Relaxed structures: Fd-3m ZrMo2(111) on Fm-3m Cu(111)

3 cells of ZrMo2(111) on 13 of Cu(111), with [1-21] along [3-41]; the film is strained by −2.1% and −2.1% in the plane and +1.5% along its normal. The learned potential PET-MAD placed the film on the substrate, for up to three pairs of terminations. DFT then relaxed up to 6 Å on each side of the interface, with the rest of the substrate held and the rest of the film rigid, and the same atoms of each slab alone.

The interface (78 Cu, 36 Mo and 18 Zr atoms), relaxed in r2SCAN+rVV10:
132
Lattice="-2.5239 8.7432 0 -6.3098 -6.5574 0 0 0 38.4" pbc="T T F"
Cu -6.309 -3.648 7.254
Cu -3.785 -3.648 7.254
Cu -7.571 -1.462 7.254
Cu -5.047 -1.462 7.254
Cu -2.523 -1.462 7.254
Cu -6.309 0.724 7.254
Cu -3.785 0.724 7.254
Cu -1.261 0.724 7.254
Cu -7.571 2.909 7.254
Cu -5.047 2.909 7.254
Cu -2.523 2.909 7.254
Cu -3.785 5.095 7.254
Cu -2.523 7.281 7.254
Cu -6.31 -5.106 9.281
Cu -5.048 -2.92 9.281
Cu -6.31 -0.734 9.281
Cu -3.786 -0.734 9.281
Cu -1.262 -0.734 9.281
Cu -7.572 1.452 9.281
Cu -5.048 1.452 9.281
Cu -2.524 1.452 9.281
Cu -6.31 3.638 9.281
Cu -3.786 3.638 9.281
Cu -1.262 3.638 9.281
Cu -5.048 5.823 9.281
Cu -2.524 5.823 9.281
Cu -5.043 -4.369 11.314
Cu -6.305 -2.184 11.314
Cu -3.781 -2.184 11.314
Cu -7.567 0.002 11.314
Cu -5.043 0.002 11.314
Cu -2.519 0.002 11.314
Cu -8.829 2.188 11.314
Cu -6.305 2.188 11.314
Cu -3.781 2.188 11.314
Cu -1.257 2.188 11.314
Cu -5.043 4.374 11.314
Cu -2.519 4.374 11.314
Cu -3.781 6.559 11.314
Cu -6.318 -3.629 13.365
Cu -3.787 -3.63 13.369
Cu -5.057 -1.455 13.367
Cu -2.525 -1.455 13.351
Cu -7.572 -1.448 13.367
Cu -6.323 0.739 13.371
Cu -3.799 0.73 13.361
Cu -1.278 0.738 13.351
Cu -7.577 2.935 13.359
Cu -5.051 2.921 13.373
Cu -2.53 2.918 13.37
Cu -3.784 5.107 13.359
Cu -2.524 7.308 13.351
Cu -6.367 -5.073 15.393
Cu -5.084 -2.9 15.429
Cu -3.775 -0.752 15.392
Cu -6.299 -0.724 15.431
Cu -1.272 -0.704 15.39
Cu -7.581 1.521 15.41
Cu -5.062 1.468 15.425
Cu -2.564 1.462 15.41
Cu -6.324 3.68 15.421
Cu -3.784 3.67 15.424
Cu -1.271 3.691 15.419
Cu -5.022 5.837 15.41
Cu -2.504 5.899 15.392
Cu -5.186 -4.409 17.429
Cu -3.786 -2.317 17.435
Cu -4.941 -0.062 17.436
Cu -7.45 0.122 17.437
Cu -1.403 2.285 17.432
Cu -2.508 4.543 17.427
Cu -2.518 -0.041 17.476
Cu -0.082 0.042 17.477
Cu -6.242 2.218 17.493
Cu -3.817 2.265 17.492
Cu -5.083 4.343 17.496
Cu -3.746 6.634 17.484
Cu -6.32 -2.169 18.483
Mo -6.785 -4.776 19.733
Mo -4.335 -3.862 19.746
Mo -3.831 -1.27 19.739
Mo -5.858 0.401 19.749
Mo -3.192 1.074 19.736
Mo -7.592 2.249 19.716
Mo -2.478 3.514 19.745
Mo -4.381 5.474 19.73
Mo -2.026 6.075 19.733
Zr -1.272 -0.72 21.273
Zr -5.062 2.925 21.288
Zr -6.322 -2.171 21.366
Mo -3.38 -2.881 21.986
Mo -7.194 0.738 21.99
Mo -2.109 2.182 21.985
Zr -5.476 -5.086 22.488
Zr -4.234 0.018 22.488
Zr -2.966 5.103 22.488
Mo -4.856 -2.532 24.188
Mo -2.328 -1.805 24.171
Mo -6.75 -0.72 24.182
Mo -1.696 0.738 24.17
Mo -6.115 1.839 24.175
Mo -3.602 2.56 24.179
Mo -1.063 3.288 24.177
Mo -5.48 4.379 24.173
Mo -2.34 7.659 24.18
Zr -5.488 -5.089 25.848
Zr -4.226 0.012 25.848
Zr -2.964 5.112 25.848
Mo -6.328 -2.174 26.416
Mo -1.28 -0.717 26.416
Mo -5.066 2.926 26.416
Zr -3.386 -2.904 26.963
Zr -7.172 0.739 26.963
Zr -2.124 2.196 26.963
Mo -5.907 -3.635 28.622
Mo -5.276 -1.085 28.623
Mo -2.75 -0.357 28.624
Mo -0.228 0.372 28.623
Mo -4.645 1.465 28.622
Mo -6.535 3.286 28.624
Mo -4.014 4.015 28.623
Mo -1.488 4.743 28.624
Mo -3.383 6.565 28.622
Zr -3.382 -2.908 30.26
Zr -7.168 0.735 30.26
Zr -2.12 2.192 30.26
Mo -5.481 -5.092 30.77
Mo -4.219 0.008 30.77
Mo -2.957 5.108 30.77
Zr -6.333 -2.174 31.248
Zr -1.285 -0.717 31.248
Zr -5.071 2.926 31.248

The strained slab of Fd-3m ZrMo2(111) alone (36 Mo and 18 Zr atoms), relaxed in r2SCAN+rVV10:
54
Lattice="-2.5239 8.7432 0 -6.3098 -6.5574 0 0 0 25.6" pbc="T T F"
Mo -4.593 -4.143 7.011
Mo -5.483 0.311 7.001
Mo -2.617 3.838 7.01
Mo -3.874 -1.495 7.178
Mo -3.218 1.167 7.176
Mo -0.651 1.967 7.202
Mo -7.49 2.19 7.185
Mo -4.506 5.332 7.201
Mo -1.833 6.146 7.185
Zr -1.273 -0.729 8.533
Zr -6.33 -2.183 8.658
Zr -5.068 2.913 8.659
Mo -3.394 -2.921 9.297
Mo -7.171 0.73 9.276
Mo -2.127 2.198 9.298
Zr -5.489 -5.106 9.811
Zr -4.213 -0.002 9.797
Zr -2.962 5.108 9.812
Mo -4.86 -2.552 11.495
Mo -2.323 -1.816 11.497
Mo -6.74 -0.726 11.489
Mo -1.696 0.722 11.498
Mo -6.111 1.818 11.49
Mo -3.596 2.556 11.496
Mo -1.062 3.287 11.501
Mo -5.484 4.363 11.5
Mo -2.337 7.653 11.498
Zr -5.486 -5.099 13.172
Zr -4.224 0.001 13.172
Zr -2.962 5.101 13.172
Mo -6.327 -2.185 13.74
Mo -1.279 -0.728 13.74
Mo -5.065 2.915 13.74
Zr -3.384 -2.915 14.287
Zr -7.17 0.728 14.287
Zr -2.122 2.185 14.287
Mo -5.905 -3.646 15.946
Mo -5.274 -1.096 15.947
Mo -2.748 -0.368 15.947
Mo -0.226 0.361 15.947
Mo -4.643 1.454 15.946
Mo -6.534 3.275 15.947
Mo -4.012 4.004 15.947
Mo -1.486 4.733 15.947
Mo -3.381 6.555 15.946
Zr -3.38 -2.919 17.584
Zr -7.166 0.724 17.584
Zr -2.118 2.181 17.584
Mo -5.479 -5.103 18.094
Mo -4.217 -0.003 18.094
Mo -2.955 5.097 18.094
Zr -6.331 -2.185 18.572
Zr -1.283 -0.728 18.572
Zr -5.069 2.915 18.572

The interface (78 Cu, 36 Mo and 18 Zr atoms), relaxed in r2SCAN+rVV10:
132
Lattice="-2.5239 8.7432 0 -6.3098 -6.5574 0 0 0 38.4" pbc="T T F"
Cu -6.309 -3.648 7.397
Cu -3.785 -3.648 7.397
Cu -7.571 -1.462 7.397
Cu -5.047 -1.462 7.397
Cu -2.523 -1.462 7.397
Cu -6.309 0.724 7.397
Cu -3.785 0.724 7.397
Cu -1.261 0.724 7.397
Cu -7.571 2.909 7.397
Cu -5.047 2.909 7.397
Cu -2.523 2.909 7.397
Cu -3.785 5.095 7.397
Cu -2.523 7.281 7.397
Cu -6.31 -5.106 9.425
Cu -5.048 -2.92 9.425
Cu -6.31 -0.734 9.425
Cu -3.786 -0.734 9.425
Cu -1.262 -0.734 9.425
Cu -7.572 1.452 9.425
Cu -5.048 1.452 9.425
Cu -2.524 1.452 9.425
Cu -6.31 3.638 9.425
Cu -3.786 3.638 9.425
Cu -1.262 3.638 9.425
Cu -5.048 5.823 9.425
Cu -2.524 5.823 9.425
Cu -5.043 -4.369 11.457
Cu -6.305 -2.184 11.457
Cu -3.781 -2.184 11.457
Cu -7.567 0.002 11.457
Cu -5.043 0.002 11.457
Cu -2.519 0.002 11.457
Cu -8.829 2.188 11.457
Cu -6.305 2.188 11.457
Cu -3.781 2.188 11.457
Cu -1.257 2.188 11.457
Cu -5.043 4.374 11.457
Cu -2.519 4.374 11.457
Cu -3.781 6.559 11.457
Cu -6.313 -3.631 13.525
Cu -3.789 -3.641 13.527
Cu -7.59 -1.456 13.505
Cu -5.036 -1.464 13.48
Cu -2.501 -1.464 13.498
Cu -6.33 0.733 13.483
Cu -1.261 0.731 13.53
Cu -3.78 0.755 13.472
Cu -7.565 2.922 13.53
Cu -5.042 2.947 13.5
Cu -2.517 2.921 13.521
Cu -3.779 5.111 13.507
Cu -2.519 7.302 13.531
Cu -3.75 -0.673 15.441
Cu -6.291 -0.756 15.465
Cu -5.101 1.482 15.451
Cu -6.309 -5.074 15.555
Cu -5.05 -2.911 15.588
Cu -1.291 -0.723 15.618
Cu -7.585 1.483 15.607
Cu -2.518 1.48 15.579
Cu -6.281 3.644 15.625
Cu -3.769 3.698 15.56
Cu -1.271 3.697 15.611
Cu -5.022 5.813 15.567
Cu -2.549 5.858 15.589
Cu -3.67 -2.026 17.421
Cu -5.013 0.013 17.407
Cu -3.954 2.231 17.416
Cu -7.477 -0.137 17.48
Cu -5.011 -4.416 17.642
Cu -0.071 0.061 17.623
Cu -1.234 2.275 17.617
Cu -6.213 -2.191 17.821
Cu -6.354 2.124 17.85
Cu -5.069 4.388 17.827
Cu -2.52 4.393 17.807
Cu -3.773 6.621 17.802
Cu -2.552 0.125 17.854
Zr -4.234 -2.834 19.745
Zr -2.976 2.266 19.74
Zr -8.043 0.838 19.754
Mo -6.349 -4.998 19.894
Mo -5.121 0.1 19.877
Mo -3.813 5.178 20.013
Zr -7.18 -2.102 20.609
Zr -2.119 -0.646 20.628
Zr -5.917 3.01 20.62
Mo -5.283 -3.929 22.288
Mo -4.648 -1.362 22.287
Mo -6.513 0.445 22.273
Mo -4.017 1.164 22.287
Mo -1.477 1.894 22.279
Mo -8.424 2.283 22.299
Mo -3.38 3.726 22.306
Mo -5.273 5.551 22.307
Mo -2.741 6.275 22.313
Zr -7.153 -2.107 23.94
Zr -2.108 -0.645 23.945
Zr -5.898 2.993 23.943
Mo -4.205 -2.835 24.536
Mo -7.99 0.806 24.537
Mo -2.943 2.269 24.533
Zr -6.315 -5.019 25.091
Zr -5.053 0.081 25.091
Zr -3.791 5.181 25.091
Mo -5.681 -2.478 26.756
Mo -3.163 -1.737 26.755
Mo -7.569 -0.646 26.753
Mo -2.521 0.811 26.753
Mo -6.949 1.906 26.755
Mo -4.419 2.622 26.756
Mo -1.901 3.363 26.755
Mo -6.307 4.454 26.753
Mo -3.157 7.722 26.756
Zr -6.315 -5.022 28.408
Zr -5.053 0.078 28.408
Zr -3.791 5.179 28.408
Mo -7.154 -2.111 28.971
Mo -2.107 -0.654 28.971
Mo -5.892 2.989 28.971
Zr -4.209 -2.837 29.529
Zr -7.995 0.806 29.529
Zr -2.947 2.264 29.529
Mo -6.946 -3.694 31.098
Mo -5.907 -1.158 31.086
Mo -3.576 -0.039 31.079
Mo -0.859 0.299 31.086
Mo -5.684 1.406 31.098
Mo -7.362 3.604 31.079
Mo -4.645 3.942 31.086
Mo -2.314 5.061 31.079
Mo -4.423 6.506 31.098

The strained slab of Fd-3m ZrMo2(111) alone (36 Mo and 18 Zr atoms), relaxed in r2SCAN+rVV10:
54
Lattice="-2.5239 8.7432 0 -6.3098 -6.5574 0 0 0 25.6" pbc="T T F"
Zr -4.186 -2.841 7.029
Zr -7.972 0.802 7.029
Zr -2.925 2.259 7.029
Mo -6.314 -5.024 7.502
Mo -5.052 0.076 7.502
Mo -3.79 5.177 7.502
Zr -7.148 -2.111 8.096
Zr -2.1 -0.654 8.096
Zr -5.886 2.989 8.096
Mo -5.248 -3.935 9.713
Mo -4.619 -1.389 9.716
Mo -6.52 0.436 9.702
Mo -3.986 1.165 9.713
Mo -1.472 1.893 9.702
Mo -8.405 2.254 9.716
Mo -3.357 3.711 9.716
Mo -5.258 5.536 9.702
Mo -2.724 6.266 9.713
Zr -7.149 -2.114 11.366
Zr -2.101 -0.657 11.366
Zr -5.887 2.986 11.366
Mo -4.202 -2.843 11.928
Mo -7.988 0.8 11.928
Mo -2.94 2.258 11.928
Zr -6.313 -5.029 12.498
Zr -5.051 0.071 12.498
Zr -3.789 5.171 12.498
Mo -5.678 -2.488 14.163
Mo -3.16 -1.747 14.162
Mo -7.566 -0.656 14.16
Mo -2.518 0.801 14.16
Mo -6.946 1.896 14.162
Mo -4.416 2.612 14.163
Mo -1.898 3.353 14.162
Mo -6.304 4.444 14.16
Mo -3.154 7.712 14.163
Zr -6.312 -5.032 15.815
Zr -5.05 0.068 15.815
Zr -3.788 5.169 15.815
Mo -7.152 -2.121 16.377
Mo -2.104 -0.664 16.377
Mo -5.89 2.979 16.377
Zr -4.206 -2.847 16.936
Zr -7.992 0.796 16.936
Zr -2.944 2.254 16.936
Mo -6.944 -3.704 18.505
Mo -5.905 -1.168 18.492
Mo -3.573 -0.049 18.485
Mo -0.857 0.289 18.492
Mo -5.682 1.396 18.505
Mo -7.359 3.594 18.485
Mo -4.643 3.932 18.492
Mo -2.311 5.051 18.485
Mo -4.42 6.496 18.505

The interface (78 Cu, 36 Mo and 18 Zr atoms), relaxed in r2SCAN+rVV10:
132
Lattice="-2.5239 8.7432 0 -6.3098 -6.5574 0 0 0 38.4" pbc="T T F"
Cu -6.309 -3.648 7.122
Cu -3.785 -3.648 7.122
Cu -7.571 -1.462 7.122
Cu -5.047 -1.462 7.122
Cu -2.523 -1.462 7.122
Cu -6.309 0.724 7.122
Cu -3.785 0.724 7.122
Cu -1.261 0.724 7.122
Cu -7.571 2.909 7.122
Cu -5.047 2.909 7.122
Cu -2.523 2.909 7.122
Cu -3.785 5.095 7.122
Cu -2.523 7.281 7.122
Cu -6.31 -5.106 9.149
Cu -5.048 -2.92 9.149
Cu -6.31 -0.734 9.149
Cu -3.786 -0.734 9.149
Cu -1.262 -0.734 9.149
Cu -7.572 1.452 9.149
Cu -5.048 1.452 9.149
Cu -2.524 1.452 9.149
Cu -6.31 3.638 9.149
Cu -3.786 3.638 9.149
Cu -1.262 3.638 9.149
Cu -5.048 5.823 9.149
Cu -2.524 5.823 9.149
Cu -5.043 -4.369 11.182
Cu -6.305 -2.184 11.182
Cu -3.781 -2.184 11.182
Cu -7.567 0.002 11.182
Cu -5.043 0.002 11.182
Cu -2.519 0.002 11.182
Cu -8.829 2.188 11.182
Cu -6.305 2.188 11.182
Cu -3.781 2.188 11.182
Cu -1.257 2.188 11.182
Cu -5.043 4.374 11.182
Cu -2.519 4.374 11.182
Cu -3.781 6.559 11.182
Cu -1.333 0.687 13.145
Cu -6.251 -3.661 13.151
Cu -7.572 -1.379 13.227
Cu -3.854 0.703 13.228
Cu -7.523 2.885 13.217
Cu -2.53 3.006 13.154
Cu -3.759 -3.667 13.282
Cu -2.59 -1.466 13.279
Cu -5.076 -1.437 13.28
Cu -6.313 0.738 13.319
Cu -5.054 2.91 13.279
Cu -3.779 5.164 13.28
Cu -2.511 7.298 13.267
Cu -6.402 -5.26 15.024
Cu -2.64 1.634 15.031
Cu -7.36 -2.86 15.053
Cu -1.234 -0.845 15.229
Cu -4.935 -2.782 15.273
Cu -3.913 3.708 15.26
Cu -7.595 1.45 15.429
Cu -5.069 1.509 15.427
Cu -5.046 5.854 15.384
Cu -6.277 -0.691 15.453
Cu -6.447 3.707 15.527
Cu -3.682 -0.598 15.573
Cu -2.49 5.714 15.573
Cu -6.041 -4.084 16.893
Cu -1.737 0.741 16.881
Cu -2.268 3.282 16.889
Cu -3.847 -2.339 17.491
Cu -7.529 0.115 17.539
Cu -5.141 0.055 17.544
Cu -6.286 2.164 17.488
Cu -4.834 4.475 17.462
Cu -3.927 6.78 17.469
Cu -6.149 -2.09 18.153
Cu -3.981 2.366 18.221
Cu -2.534 8.605 18.203
Cu -1.235 2.196 18.684
Zr -4.658 -4.715 19.001
Zr -3.041 -0.069 18.985
Zr -2.385 4.887 18.956
Mo -5.944 -0.675 20.362
Mo -7.772 1.124 20.394
Mo -5.285 1.781 20.401
Mo -3.987 -2.447 20.507
Mo -4.673 4.308 20.509
Mo -3.946 6.906 20.479
Mo -6.504 -3.124 20.67
Mo -0.747 0.702 20.689
Mo -2.833 2.514 20.677
Zr -3.37 -0.021 22.178
Zr -7.126 3.677 22.185
Zr -2.141 5.13 22.169
Mo -6.313 0.74 22.726
Mo -1.262 2.207 22.803
Mo -5.046 5.837 22.774
Zr -5.471 -2.143 23.304
Zr -4.237 2.916 23.313
Zr -2.93 8.011 23.303
Mo -6.11 -4.72 24.988
Mo -2.957 -1.444 24.987
Mo -7.373 -0.35 24.989
Mo -4.848 0.38 24.988
Mo -2.325 1.107 24.989
Mo -6.743 2.199 24.987
Mo -1.695 3.656 24.987
Mo -6.111 4.75 24.989
Mo -3.586 5.481 24.988
Zr -5.479 -2.171 26.635
Zr -4.217 2.929 26.635
Zr -2.955 8.03 26.635
Mo -3.376 0.014 27.216
Mo -7.162 3.657 27.216
Mo -2.114 5.115 27.216
Zr -6.321 0.745 27.759
Zr -1.273 2.202 27.759
Zr -5.059 5.845 27.759
Mo -5.051 -3.644 29.412
Mo -6.965 -1.802 29.408
Mo -4.415 -1.066 29.413
Mo -1.917 -0.344 29.408
Mo -3.789 1.456 29.412
Mo -8.2 2.577 29.413
Mo -5.703 3.299 29.408
Mo -3.153 4.034 29.413
Mo -2.527 6.556 29.412
Zr -6.321 0.748 30.945
Zr -1.273 2.205 30.945
Zr -5.059 5.848 30.945
Mo -5.49 -2.164 31.37
Mo -4.228 2.936 31.37
Mo -2.966 8.036 31.37

The strained slab of Fd-3m ZrMo2(111) alone (36 Mo and 18 Zr atoms), relaxed in r2SCAN+rVV10:
54
Lattice="-2.5239 8.7432 0 -6.3098 -6.5574 0 0 0 25.6" pbc="T T F"
Zr -3.361 0.013 6.664
Zr -7.149 3.652 6.666
Zr -2.097 5.115 6.668
Mo -6.502 -3.25 8.099
Mo -4.021 -2.53 8.126
Mo -5.88 -0.738 8.098
Mo -0.835 0.72 8.1
Mo -7.809 1.111 8.127
Mo -5.241 1.851 8.099
Mo -2.76 2.571 8.125
Mo -4.621 4.36 8.099
Mo -3.98 6.952 8.098
Zr -3.372 0.014 9.765
Zr -7.158 3.657 9.767
Zr -2.11 5.114 9.767
Mo -6.314 0.741 10.358
Mo -1.264 2.199 10.359
Mo -5.051 5.842 10.358
Zr -5.476 -2.172 10.881
Zr -4.214 2.928 10.88
Zr -2.952 8.029 10.881
Mo -6.116 -4.718 12.569
Mo -2.962 -1.443 12.568
Mo -7.378 -0.349 12.57
Mo -4.854 0.382 12.569
Mo -2.33 1.109 12.57
Mo -6.748 2.2 12.568
Mo -1.7 3.658 12.568
Mo -6.116 4.752 12.57
Mo -3.592 5.482 12.569
Zr -5.485 -2.169 14.216
Zr -4.223 2.931 14.216
Zr -2.961 8.031 14.216
Mo -3.381 0.016 14.797
Mo -7.167 3.659 14.797
Mo -2.12 5.116 14.797
Zr -6.326 0.747 15.339
Zr -1.278 2.204 15.339
Zr -5.064 5.847 15.339
Mo -5.057 -3.643 16.993
Mo -6.971 -1.8 16.989
Mo -4.42 -1.064 16.994
Mo -1.923 -0.343 16.989
Mo -3.795 1.457 16.993
Mo -8.206 2.579 16.994
Mo -5.709 3.3 16.989
Mo -3.158 4.036 16.994
Mo -2.533 6.558 16.993
Zr -6.327 0.749 18.526
Zr -1.279 2.207 18.526
Zr -5.065 5.85 18.526
Mo -5.496 -2.163 18.951
Mo -4.234 2.938 18.951
Mo -2.972 8.038 18.951
